Relaxed structures: AuSn with Cu on 1 of 10 Au sites and In on 5 of 10 Sn sites

The cell and atoms relaxed within their starting symmetry. The learned potential PET-MAD chose the sites of any additives.

The crystal (Au9CuIn5Sn5), relaxed in r2SCAN:
20
Lattice="7.0317 -0.0006 -0.0372 -0.0007 7.405 -0.0009 -0.3978 -3.7035 8.4991" pbc="T T T"
Au 3.531 3.717 -0.019
Au 6.986 -0.02 0.05
Sn 2.478 1.225 0.811
In 5.936 2.443 0.811
Cu 4.832 -0.007 1.664
Au 1.331 3.712 1.689
Sn 3.779 4.969 2.533
Sn 0.166 6.189 2.572
Au 2.703 0.018 3.313
Au 6.182 3.694 3.379
Sn 5.117 1.202 4.112
In 1.566 2.464 4.248
Au 0.488 -0.028 5.098
Au 3.99 3.681 5.104
In 2.878 -1.23 5.909
In 6.388 -2.478 5.979
Au 5.276 0.043 6.723
Au 1.755 3.689 6.787
In 0.675 1.211 7.63
Sn 4.188 2.514 7.7
